Relaxed structures: Pm-3m TmIn3(110) on I4/m Zr5Te4(100)

3 cells of TmIn3(110) on 2 of Zr5Te4(100), with [1-11] along [001]; the film is strained by −1.9% and −3.1% in the plane and +2.3% along its normal. The learned potential PET-MAD placed the film on the substrate, for up to three pairs of terminations. DFT then relaxed up to 6 Å on each side of the interface, with the rest of the substrate held and the rest of the film rigid, and the same atoms of each slab alone.

The interface (36 In, 24 Te, 12 Tm and 30 Zr atoms), relaxed in r2SCAN+rVV10:
102
Lattice="7.7392 0 0 0 10.8042 0 0 0 43.2" pbc="T T F"
Te 3.866 10.201 6.58
Te 7.736 10.201 6.58
Zr 1.93 1.252 7.725
Zr 5.8 1.252 7.725
Zr 1.932 8.904 8.351
Zr 5.801 8.904 8.351
Te 3.866 3.031 8.988
Te 7.736 3.031 8.988
Zr 3.868 10.791 9.666
Zr 7.737 10.791 9.666
Te 3.868 7.696 10.166
Te 7.737 7.696 10.166
Zr 1.934 2.08 11.021
Zr 5.804 2.08 11.021
Zr 1.934 9.36 11.677
Zr 5.804 9.36 11.677
Te 1.934 4.84 12.009
Te 5.804 4.84 12.009
Te 0 0.557 12.669
Te 3.87 0.557 12.669
Zr 0 6.83 12.971
Zr 3.87 6.83 12.971
Zr 0 3.342 13.603
Zr 3.87 3.342 13.603
Te 1.935 8.443 14.473
Te 5.804 8.443 14.473
Zr 1.935 5.402 15.031
Zr 5.804 5.402 15.031
Te 1.935 2.361 15.588
Te 5.804 2.361 15.588
Zr 0 7.462 16.459
Zr 3.87 7.462 16.459
Zr 0 3.974 17.091
Zr 3.87 3.974 17.091
Te 0 10.247 17.392
Te 3.87 10.247 17.392
Te 5.794 5.965 18.047
Te 1.939 5.961 18.053
Zr 1.882 1.443 18.395
Zr 5.838 1.458 18.379
Zr 1.983 8.713 19.01
Zr 5.744 8.716 19.035
Te 3.87 3.091 19.775
Te 7.697 3.101 19.966
Zr 3.91 0.031 20.433
Zr 7.674 0.04 20.396
Te 0.01 7.696 20.899
Te 3.836 7.805 21.228
Zr 2.115 2.093 21.78
Zr 5.492 2.286 21.954
Zr 6.032 9.418 22.443
Zr 1.686 9.523 22.364
Te 7.685 0.946 23.248
Te 3.835 0.378 23.433
In 3.231 4.22 23.401
In 5.889 5.041 24.341
Tm 3.201 6.997 24.796
In 0.599 8.648 24.941
Tm 0.62 3.298 24.999
Tm 5.923 10.648 25.389
In 5.786 7.679 26.256
In 0.6 6.058 26.446
In 3.243 4.229 26.478
In 5.735 2.622 26.564
In 3.195 9.717 26.567
In 0.767 0.679 26.723
In 3.174 6.969 28.096
In 0.631 3.42 28.21
Tm 0.547 8.754 28.233
Tm 3.233 1.611 28.305
Tm 5.775 5.225 28.27
In 5.772 10.607 28.355
In 0.621 0.697 29.886
In 5.8 2.508 29.873
In 3.183 4.327 29.876
In 0.63 6.091 29.855
In 5.726 7.893 29.866
In 3.19 9.652 29.867
In 3.195 1.596 31.527
Tm 0.615 3.395 31.528
In 5.774 5.197 31.527
Tm 3.195 6.996 31.528
In 0.615 8.799 31.527
Tm 5.775 10.598 31.528
In 0.579 0.724 33.249
In 5.804 2.47 33.242
In 3.158 4.325 33.249
In 0.645 6.072 33.242
In 5.738 7.927 33.249
In 3.224 9.673 33.242
Tm 3.194 1.593 34.79
Tm 5.774 5.195 34.79
Tm 0.614 8.796 34.79
In 0.613 3.394 35.051
In 3.192 6.995 35.051
In 5.772 10.597 35.051
In 0.566 0.728 36.563
In 5.826 2.462 36.566
In 3.146 4.329 36.563
In 0.667 6.063 36.566
In 5.726 7.931 36.563
In 3.246 9.665 36.566

The strained slab of Pm-3m TmIn3(110) alone (36 In and 12 Tm atoms), relaxed in r2SCAN+rVV10:
48
Lattice="7.7392 0 0 0 10.8042 0 0 0 25.6" pbc="T T F"
In 3.166 1.607 6.965
In 5.747 5.209 6.965
In 0.587 8.81 6.965
Tm 0.587 3.408 7.263
Tm 3.167 7.01 7.263
Tm 5.747 10.611 7.264
In 0.629 0.667 8.641
In 5.705 2.547 8.639
In 3.209 4.269 8.639
In 0.545 6.149 8.639
In 5.789 7.87 8.641
In 3.125 9.75 8.64
Tm 3.168 1.607 10.437
In 0.589 3.408 10.36
Tm 5.748 5.208 10.437
In 3.168 7.009 10.36
Tm 0.589 8.809 10.437
In 5.748 10.611 10.361
In 0.566 0.724 11.982
In 5.772 2.49 11.982
In 3.146 4.325 11.982
In 0.612 6.092 11.983
In 5.725 7.926 11.982
In 3.192 9.693 11.983
In 3.17 1.608 13.647
Tm 0.59 3.407 13.648
In 5.75 5.209 13.647
Tm 3.17 7.008 13.648
In 0.59 8.811 13.647
Tm 5.75 10.609 13.648
In 0.554 0.736 15.369
In 5.779 2.482 15.362
In 3.134 4.337 15.369
In 0.62 6.084 15.362
In 5.713 7.939 15.369
In 3.2 9.685 15.362
Tm 3.169 1.605 16.91
Tm 5.749 5.207 16.91
Tm 0.59 8.808 16.91
In 0.588 3.406 17.171
In 3.168 7.007 17.171
In 5.747 10.609 17.171
In 0.541 0.74 18.683
In 5.801 2.474 18.686
In 3.121 4.341 18.683
In 0.642 6.075 18.686
In 5.701 7.943 18.683
In 3.222 9.677 18.686

The interface (36 In, 24 Te, 12 Tm and 30 Zr atoms), relaxed in r2SCAN+rVV10:
102
Lattice="7.7392 0 0 0 10.8042 0 0 0 43.2" pbc="T T F"
Te 3.866 10.201 6.651
Te 7.736 10.201 6.651
Zr 1.93 1.252 7.796
Zr 5.8 1.252 7.796
Zr 1.932 8.904 8.422
Zr 5.801 8.904 8.422
Te 3.866 3.031 9.059
Te 7.736 3.031 9.059
Zr 3.868 10.791 9.737
Zr 7.737 10.791 9.737
Te 3.868 7.696 10.236
Te 7.737 7.696 10.236
Zr 1.934 2.08 11.092
Zr 5.804 2.08 11.092
Zr 1.934 9.36 11.748
Zr 5.804 9.36 11.748
Te 1.934 4.84 12.08
Te 5.804 4.84 12.08
Te 0 0.557 12.74
Te 3.87 0.557 12.74
Zr 0 6.83 13.041
Zr 3.87 6.83 13.041
Zr 0 3.342 13.673
Zr 3.87 3.342 13.673
Te 1.935 8.443 14.544
Te 5.804 8.443 14.544
Zr 1.935 5.402 15.101
Zr 5.804 5.402 15.101
Te 1.935 2.361 15.659
Te 5.804 2.361 15.659
Zr 0 7.462 16.53
Zr 3.87 7.462 16.53
Zr 0 3.974 17.161
Zr 3.87 3.974 17.161
Te 0 10.247 17.463
Te 3.87 10.247 17.463
Te 1.931 5.969 18.135
Te 5.808 5.955 18.11
Zr 1.899 1.476 18.441
Zr 5.831 1.446 18.465
Zr 1.942 8.744 19.106
Zr 5.793 8.714 19.055
Te 3.878 3.075 19.872
Te 0.003 3.063 20.017
Zr 7.7 10.746 20.411
Zr 3.875 10.795 20.512
Te 7.64 7.737 21.132
Te 3.936 7.758 21.114
Zr 5.624 2.05 21.907
Zr 2.132 2.286 21.955
Zr 1.898 9.239 22.559
Te 0.095 0.677 23.103
Zr 5.816 9.128 23.081
Te 3.697 0.434 23.459
In 4.19 3.871 23.879
In 1.021 4.103 24.351
In 6.188 6.183 24.378
In 3.4 7.681 24.719
In 5.928 1.089 25.247
In 0.769 9.589 25.236
In 0.952 1.761 26.44
In 3.375 5.172 26.41
In 5.894 8.805 26.356
Tm 0.799 6.913 26.531
Tm 3.381 10.612 26.545
Tm 6.13 3.655 26.569
In 3.469 2.565 28.037
In 5.95 6.232 28.093
In 3.372 7.909 28.105
In 6.028 0.768 28.21
In 0.891 4.343 28.195
In 0.827 9.761 28.216
Tm 0.858 1.669 29.808
In 5.998 3.491 29.786
Tm 3.441 5.266 29.778
In 0.83 7.055 29.768
Tm 5.978 8.861 29.755
In 3.423 10.664 29.771
In 6.005 0.762 31.432
In 3.425 2.565 31.437
In 0.846 4.364 31.432
In 6.005 6.167 31.437
In 3.425 7.965 31.432
In 0.846 9.768 31.437
Tm 6.008 3.462 33.026
Tm 0.849 7.064 33.026
Tm 3.429 10.665 33.026
In 0.846 1.663 33.093
In 3.426 5.264 33.093
In 6.006 8.865 33.093
In 5.964 0.796 34.837
In 3.462 2.533 34.831
In 0.804 4.398 34.837
In 6.041 6.134 34.831
In 3.384 7.999 34.837
In 0.882 9.736 34.831
Tm 0.844 1.663 36.304
Tm 3.424 5.264 36.304
Tm 6.004 8.865 36.304
In 6.003 3.463 36.502
In 0.843 7.064 36.502
In 3.423 10.666 36.502

The strained slab of Pm-3m TmIn3(110) alone (36 In and 12 Tm atoms), relaxed in r2SCAN+rVV10:
48
Lattice="7.7392 0 0 0 10.8042 0 0 0 25.6" pbc="T T F"
In 6.052 0.751 6.956
In 3.338 2.531 6.958
In 0.891 4.351 6.957
In 5.92 6.134 6.959
In 3.471 7.953 6.957
In 0.761 9.736 6.958
In 0.825 1.641 8.517
In 3.405 5.243 8.513
In 5.985 8.845 8.513
Tm 5.985 3.442 8.757
Tm 0.825 7.044 8.757
Tm 3.406 10.646 8.757
In 6.027 0.7 10.274
In 3.364 2.583 10.275
In 0.867 4.301 10.274
In 5.944 6.185 10.275
In 3.447 7.902 10.273
In 0.784 9.786 10.275
In 5.985 3.443 11.921
In 0.826 7.044 11.921
In 3.405 10.645 11.921
Tm 0.826 1.642 11.99
Tm 3.406 5.243 11.989
Tm 5.986 8.844 11.989
In 5.984 0.741 13.61
In 3.405 2.544 13.615
In 0.825 4.343 13.61
In 5.984 6.146 13.615
In 3.405 7.944 13.61
In 0.825 9.747 13.615
Tm 5.987 3.441 15.204
Tm 0.828 7.043 15.204
Tm 3.408 10.644 15.204
In 0.825 1.641 15.271
In 3.405 5.243 15.271
In 5.985 8.844 15.271
In 5.943 0.775 17.015
In 3.441 2.512 17.008
In 0.783 4.377 17.015
In 6.02 6.113 17.008
In 3.363 7.978 17.015
In 0.861 9.714 17.008
Tm 0.823 1.641 18.482
Tm 3.403 5.243 18.482
Tm 5.983 8.844 18.482
In 5.982 3.442 18.68
In 0.822 7.043 18.68
In 3.402 10.645 18.68
